Relaxed crystal structures

SiTeS (P21/c), relaxed in optB86b-vdW:
{"group": "P2_1/c", "cell": {"a": 7.373, "b": 7.662, "c": 6.665, "beta": 113.63}, "sites": [["Si", "4e", 0.1325, 0.1247, 0.1392], ["Te", "4e", 0.289, 0.108, 0.5549], ["S", "4e", 0.188, 0.622, 0.5161]]}

PtGeTe (P213), relaxed in optB86b-vdW:
{"group": "P2_13", "cell": {"a": 6.309}, "sites": [["Pt", "4a", 0.9849, 0.9849, 0.9849], ["Ge", "4a", 0.3777, 0.3777, 0.3777], ["Te", "4a", 0.6241, 0.6241, 0.6241]]}

AlSiTe (R-3m), relaxed in optB86b-vdW:
{"group": "R-3m", "cell": {"a": 4.004, "c": 35.274}, "sites": [["Al", "6c", 0, 0, 0.2537], ["Si", "6c", 0, 0, 0.3229], ["Te", "6c", 0, 0, 0.1171]]}

SbTeI (Pnma), relaxed in optB86b-vdW:
{"group": "Pnma", "cell": {"a": 9.046, "b": 4.26, "c": 10.967}, "sites": [["Sb", "4c", 0.1193, 0.25, 0.1347], ["Te", "4c", 0.8196, 0.25, 0.049], ["I", "4c", 0.5236, 0.25, 0.8238]]}

MgTeSe (Pmn21), relaxed in optB86b-vdW:
{"group": "Pmn2_1", "cell": {"a": 4.244, "b": 5.527, "c": 6.788}, "sites": [["Mg", "2a", 0, 0.718, 0.99], ["Te", "2a", 0, 0.936, 0.3776], ["Se", "2a", 0, 0.5594, 0.6092]]}

CuTeBr (P4122), relaxed in optB86b-vdW:
{"group": "P4_122", "cell": {"a": 8.337, "c": 4.648}, "sites": [["Cu", "4a", 0, 0.3335, 0], ["Te", "4c", 0.1553, 0.1553, 0.375], ["Br", "4b", 0.5, 0.1966, 0]]}

GaSiTe (R-3m), relaxed in optB86b-vdW:
{"group": "R-3m", "cell": {"a": 4.002, "c": 34.837}, "sites": [["Ga", "6c", 0, 0, 0.2539], ["Si", "6c", 0, 0, 0.323], ["Te", "6c", 0, 0, 0.1174]]}

MoTeSe (P63mc), relaxed in optB86b-vdW:
{"group": "P6_3mc", "cell": {"a": 3.416, "c": 13.516}, "sites": [["Mo", "2b", "1/3", "2/3", 0.25], ["Te", "2b", "1/3", "2/3", 0.8888], ["Se", "2b", "1/3", "2/3", 0.6301]]}

SiTeSe (P21/c), relaxed in optB86b-vdW:
{"group": "P2_1/c", "cell": {"a": 7.295, "b": 7.932, "c": 6.73, "beta": 111.51}, "sites": [["Si", "4e", 0.1337, 0.1292, 0.1418], ["Te", "4e", 0.2838, 0.1097, 0.5473], ["Se", "4e", 0.2074, 0.6246, 0.5178]]}
